Relaxed structures from a DFT study of cyclo[C(CH2CH3)CH2CHCHCHCH] adsorbed on Ru(10-11)

They can include metastable forms and reference structures, such as a clean host or a free molecule. Learned potentials proposed many of the starting structures, and made any amorphous part.

A slab (C8H11Ru56), relaxed in rev-vdW-DF2 with the first 28 atoms held:
75
Lattice="9.7555 0 0 -4.8777 9.4871 0 0 0 25" pbc="T T F"
Ru 3.493 0 6
Ru 8.371 1.355 6
Ru 3.493 2.711 6
Ru -1.385 4.066 6
Ru 3.493 5.421 6
Ru -1.385 6.777 6
Ru 3.493 8.132 6
Ru 0.866 0 6.343
Ru 5.743 1.355 6.343
Ru 0.866 2.711 6.343
Ru 5.744 4.066 6.343
Ru 0.866 5.421 6.343
Ru 5.744 6.777 6.343
Ru 0.866 8.132 6.343
Ru 7.241 0 8.058
Ru 2.363 1.355 8.058
Ru 7.241 2.711 8.058
Ru 2.363 4.066 8.058
Ru -2.515 5.421 8.058
Ru 2.363 6.777 8.058
Ru -2.515 8.132 8.058
Ru 4.614 0 8.401
Ru -0.264 1.355 8.401
Ru 4.614 2.711 8.401
Ru -0.264 4.066 8.401
Ru 4.614 5.421 8.401
Ru -0.264 6.777 8.401
Ru 4.614 8.132 8.401
Ru 6.096 1.368 10.144
Ru 6.117 4.076 10.14
Ru 1.214 0.013 10.154
Ru 1.242 2.708 10.152
Ru 1.226 5.428 10.185
Ru 6.084 6.777 10.15
Ru 1.214 8.138 10.161
Ru 8.349 0.011 10.491
Ru 3.475 1.356 10.481
Ru -1.377 2.723 10.492
Ru 3.47 4.072 10.465
Ru -1.381 5.422 10.487
Ru 3.454 6.784 10.501
Ru -1.405 8.14 10.483
Ru 4.986 0.033 12.146
Ru 5.021 2.719 12.121
Ru 5.013 5.426 12.136
Ru 5.007 8.127 12.138
Ru 0.12 1.334 12.162
Ru 0.098 4.081 12.197
Ru 0.109 6.805 12.152
Ru 7.199 1.372 12.412
Ru 7.204 4.084 12.424
Ru -2.552 6.788 12.418
Ru 2.34 8.176 12.445
Ru -2.532 9.455 12.42
Ru 2.429 2.696 12.482
Ru 2.404 5.464 12.533
C 0.391 2.967 14.282
C -0.272 4.241 14.315
H -0.211 2.051 14.427
H 2.974 8.303 14.382
C 1.821 2.882 14.508
C 2.581 4.115 14.534
H -1.352 4.208 14.56
C 1.95 5.422 14.639
H -0.02 6.36 14.62
H 3.627 4.041 14.843
C 0.457 5.408 14.947
H 2.224 2 15.015
H 1.344 8.1 15.187
H 3.822 6.258 15.3
C 2.419 7.891 15.276
C 2.745 6.418 15.477
H 0.319 5.374 16.054
H 2.816 8.511 16.096
H 2.557 6.162 16.541

A slab (C8H11Ru56), relaxed in rev-vdW-DF2 with the first 28 atoms held:
75
Lattice="9.7555 0 0 -4.8777 9.4871 0 0 0 25" pbc="T T F"
Ru 3.493 0 6
Ru 8.371 1.355 6
Ru 3.493 2.711 6
Ru -1.385 4.066 6
Ru 3.493 5.421 6
Ru -1.385 6.777 6
Ru 3.493 8.132 6
Ru 0.866 0 6.343
Ru 5.743 1.355 6.343
Ru 0.866 2.711 6.343
Ru 5.744 4.066 6.343
Ru 0.866 5.421 6.343
Ru 5.744 6.777 6.343
Ru 0.866 8.132 6.343
Ru 7.241 0 8.058
Ru 2.363 1.355 8.058
Ru 7.241 2.711 8.058
Ru 2.363 4.066 8.058
Ru -2.515 5.421 8.058
Ru 2.363 6.777 8.058
Ru -2.515 8.132 8.058
Ru 4.614 0 8.401
Ru -0.264 1.355 8.401
Ru 4.614 2.711 8.401
Ru -0.264 4.066 8.401
Ru 4.614 5.421 8.401
Ru -0.264 6.777 8.401
Ru 4.614 8.132 8.401
Ru 6.096 1.369 10.144
Ru 6.117 4.077 10.14
Ru 1.214 0.013 10.154
Ru 1.242 2.708 10.152
Ru 1.226 5.428 10.185
Ru 6.084 6.778 10.15
Ru 1.214 8.138 10.161
Ru 8.349 0.011 10.491
Ru 3.475 1.356 10.481
Ru -1.377 2.723 10.492
Ru 3.47 4.072 10.465
Ru -1.381 5.423 10.487
Ru 3.454 6.784 10.501
Ru -1.405 8.14 10.483
Ru 4.986 0.034 12.146
Ru 5.02 2.72 12.121
Ru 5.013 5.426 12.136
Ru 5.007 8.128 12.138
Ru 0.12 1.335 12.161
Ru 0.098 4.081 12.198
Ru 0.108 6.806 12.152
Ru 7.199 1.372 12.412
Ru 7.203 4.084 12.424
Ru -2.552 6.788 12.417
Ru 2.34 8.177 12.445
Ru -2.532 9.455 12.42
Ru 2.429 2.697 12.482
Ru 2.403 5.465 12.533
C 0.388 2.973 14.284
C -0.274 4.247 14.316
H -0.214 2.057 14.429
H 2.975 8.306 14.382
C 1.818 2.885 14.508
C 2.579 4.118 14.534
H -1.354 4.215 14.56
C 1.95 5.425 14.64
H -0.019 6.366 14.62
H 3.625 4.042 14.843
C 0.457 5.414 14.947
H 2.221 2.003 15.015
H 1.345 8.102 15.186
H 3.823 6.261 15.301
C 2.42 7.894 15.276
C 2.746 6.421 15.477
H 0.318 5.381 16.054
H 2.815 8.514 16.097
H 2.558 6.164 16.541

A slab (C8H11Ru56), relaxed in rev-vdW-DF2 with the first 28 atoms held:
75
Lattice="9.7555 0 0 -4.8777 9.4871 0 0 0 25" pbc="T T F"
Ru 3.493 0 6
Ru 8.371 1.355 6
Ru 3.493 2.711 6
Ru -1.385 4.066 6
Ru 3.493 5.421 6
Ru -1.385 6.777 6
Ru 3.493 8.132 6
Ru 0.866 0 6.343
Ru 5.743 1.355 6.343
Ru 0.866 2.711 6.343
Ru 5.744 4.066 6.343
Ru 0.866 5.421 6.343
Ru 5.744 6.777 6.343
Ru 0.866 8.132 6.343
Ru 7.241 0 8.058
Ru 2.363 1.355 8.058
Ru 7.241 2.711 8.058
Ru 2.363 4.066 8.058
Ru -2.515 5.421 8.058
Ru 2.363 6.777 8.058
Ru -2.515 8.132 8.058
Ru 4.614 0 8.401
Ru -0.264 1.355 8.401
Ru 4.614 2.711 8.401
Ru -0.264 4.066 8.401
Ru 4.614 5.421 8.401
Ru -0.264 6.777 8.401
Ru 4.614 8.132 8.401
Ru 6.088 1.359 10.141
Ru 1.22 2.717 10.141
Ru 1.214 5.434 10.118
Ru 1.225 8.135 10.123
Ru 1.228 0.001 10.158
Ru 6.095 4.082 10.167
Ru 6.091 6.779 10.169
Ru 3.472 1.354 10.49
Ru 8.349 2.72 10.481
Ru 3.484 4.094 10.498
Ru -1.417 5.429 10.489
Ru 3.483 6.776 10.499
Ru -1.4 8.129 10.495
Ru 3.479 9.481 10.486
Ru 0.139 1.393 12.121
Ru 5.014 2.683 12.139
Ru 0.152 4.073 12.129
Ru 0.137 6.779 12.133
Ru 0.165 9.477 12.14
Ru 5.027 5.405 12.243
Ru 5.053 8.172 12.171
Ru 2.394 0.07 12.433
Ru 7.22 1.362 12.402
Ru 2.347 2.711 12.411
Ru 7.274 4.026 12.433
Ru 2.299 5.407 12.466
Ru -2.454 6.779 12.457
Ru 2.338 8.16 12.515
C 3.723 5.715 14.224
C 5.339 8.102 14.271
C 3.881 8.207 14.29
H 7.474 3.57 14.435
C 5.178 5.558 14.391
C 3.057 7.021 14.354
H -2.706 6.731 14.463
H 3.149 4.862 14.632
H -3.91 8.994 14.673
H 3.465 9.143 14.679
C 5.947 6.81 14.769
H 5.003 3.46 14.877
H 2.165 7.05 14.986
C 5.551 4.347 15.246
C 7.031 4.017 15.369
H -2.103 4.878 15.648
H 6.075 6.856 15.877
H 7.19 3.222 16.115
H 5.164 4.551 16.268

A slab (C8H11Ru56), relaxed in rev-vdW-DF2 with the first 28 atoms held:
75
Lattice="9.7555 0 0 -4.8777 9.4871 0 0 0 25" pbc="T T F"
Ru 3.493 0 6
Ru 8.371 1.355 6
Ru 3.493 2.711 6
Ru -1.385 4.066 6
Ru 3.493 5.421 6
Ru -1.385 6.777 6
Ru 3.493 8.132 6
Ru 0.866 0 6.343
Ru 5.743 1.355 6.343
Ru 0.866 2.711 6.343
Ru 5.744 4.066 6.343
Ru 0.866 5.421 6.343
Ru 5.744 6.777 6.343
Ru 0.866 8.132 6.343
Ru 7.241 0 8.058
Ru 2.363 1.355 8.058
Ru 7.241 2.711 8.058
Ru 2.363 4.066 8.058
Ru -2.515 5.421 8.058
Ru 2.363 6.777 8.058
Ru -2.515 8.132 8.058
Ru 4.614 0 8.401
Ru -0.264 1.355 8.401
Ru 4.614 2.711 8.401
Ru -0.264 4.066 8.401
Ru 4.614 5.421 8.401
Ru -0.264 6.777 8.401
Ru 4.614 8.132 8.401
Ru 1.209 0 10.149
Ru 6.098 4.08 10.148
Ru 1.239 5.42 10.149
Ru 6.117 6.786 10.142
Ru 6.092 1.363 10.163
Ru 1.214 2.724 10.154
Ru 1.227 8.139 10.178
Ru 8.339 0.006 10.491
Ru 3.471 1.364 10.483
Ru 8.348 2.719 10.492
Ru 3.474 4.066 10.483
Ru -1.376 5.436 10.492
Ru 3.47 6.772 10.468
Ru -1.381 8.134 10.488
Ru 0.127 1.351 12.14
Ru 5.021 5.428 12.127
Ru 5.011 8.135 12.135
Ru 4.99 0.034 12.152
Ru 4.988 2.742 12.152
Ru 0.125 4.044 12.158
Ru 0.1 6.797 12.192
Ru 2.321 0.014 12.415
Ru 7.219 1.403 12.43
Ru 2.342 2.68 12.423
Ru 7.208 4.078 12.42
Ru -2.549 6.793 12.426
Ru 2.429 5.422 12.489
Ru 2.395 8.195 12.521
C 0.507 5.761 14.337
C -0.243 6.984 14.313
H -0.03 4.812 14.495
C 1.94 5.769 14.544
H -0.107 9.144 14.5
H -1.316 6.879 14.566
C 2.613 7.057 14.582
C 1.893 8.304 14.626
H 7.068 0.951 14.792
H 3.668 7.053 14.868
C 0.4 8.225 14.893
H 3.668 9.465 14.979
H 2.402 4.917 15.054
C 7.478 0.012 15.246
H 0.213 8.252 15.99
C 7.337 0.119 16.773
H 6.297 0.298 17.081
H 7.945 0.953 17.15
H 2.808 8.682 17.261

A slab (C8H11Ru56), relaxed in rev-vdW-DF2 with the first 28 atoms held:
75
Lattice="9.7555 0 0 -4.8777 9.4871 0 0 0 25" pbc="T T F"
Ru 3.493 0 6
Ru 8.371 1.355 6
Ru 3.493 2.711 6
Ru -1.385 4.066 6
Ru 3.493 5.421 6
Ru -1.385 6.777 6
Ru 3.493 8.132 6
Ru 0.866 0 6.343
Ru 5.743 1.355 6.343
Ru 0.866 2.711 6.343
Ru 5.744 4.066 6.343
Ru 0.866 5.421 6.343
Ru 5.744 6.777 6.343
Ru 0.866 8.132 6.343
Ru 7.241 0 8.058
Ru 2.363 1.355 8.058
Ru 7.241 2.711 8.058
Ru 2.363 4.066 8.058
Ru -2.515 5.421 8.058
Ru 2.363 6.777 8.058
Ru -2.515 8.132 8.058
Ru 4.614 0 8.401
Ru -0.264 1.355 8.401
Ru 4.614 2.711 8.401
Ru -0.264 4.066 8.401
Ru 4.614 5.421 8.401
Ru -0.264 6.777 8.401
Ru 4.614 8.132 8.401
Ru 1.225 2.727 10.146
Ru 6.086 4.072 10.115
Ru 6.09 6.786 10.128
Ru 1.224 8.132 10.149
Ru 1.222 0.01 10.15
Ru 6.103 1.361 10.151
Ru 1.227 5.428 10.152
Ru 8.357 0.006 10.489
Ru 3.484 1.363 10.488
Ru 8.349 2.726 10.492
Ru 3.506 4.08 10.494
Ru -1.431 5.423 10.523
Ru 3.506 6.775 10.497
Ru -1.406 8.125 10.495
Ru 0.138 1.367 12.14
Ru 5.01 2.684 12.147
Ru 0.146 4.068 12.148
Ru 0.144 6.78 12.147
Ru 5.013 8.176 12.146
Ru 0.136 9.478 12.142
Ru 5.009 5.432 12.169
Ru 2.356 0.054 12.414
Ru 7.237 1.314 12.424
Ru 2.349 2.724 12.416
Ru 2.332 5.429 12.419
Ru 2.344 8.128 12.424
Ru 7.289 4.011 12.524
Ru -2.468 6.841 12.537
C 5.257 5.437 14.309
C 5.959 4.162 14.39
C 6.047 6.653 14.461
H 0.057 2.604 14.621
H 5.33 3.275 14.573
C 7.362 4.052 14.702
H 4.225 5.46 14.686
C -2.3 6.591 14.695
H 5.5 7.58 14.675
H 7.342 1.895 14.816
H -0.622 5.267 14.977
H -1.83 7.501 15.083
C -1.698 5.303 15.215
C 7.776 2.754 15.383
C -0.486 2.538 15.582
H -0.292 1.54 16.003
H -0.051 3.285 16.263
H -1.77 5.307 16.329
H 7.274 2.721 16.373
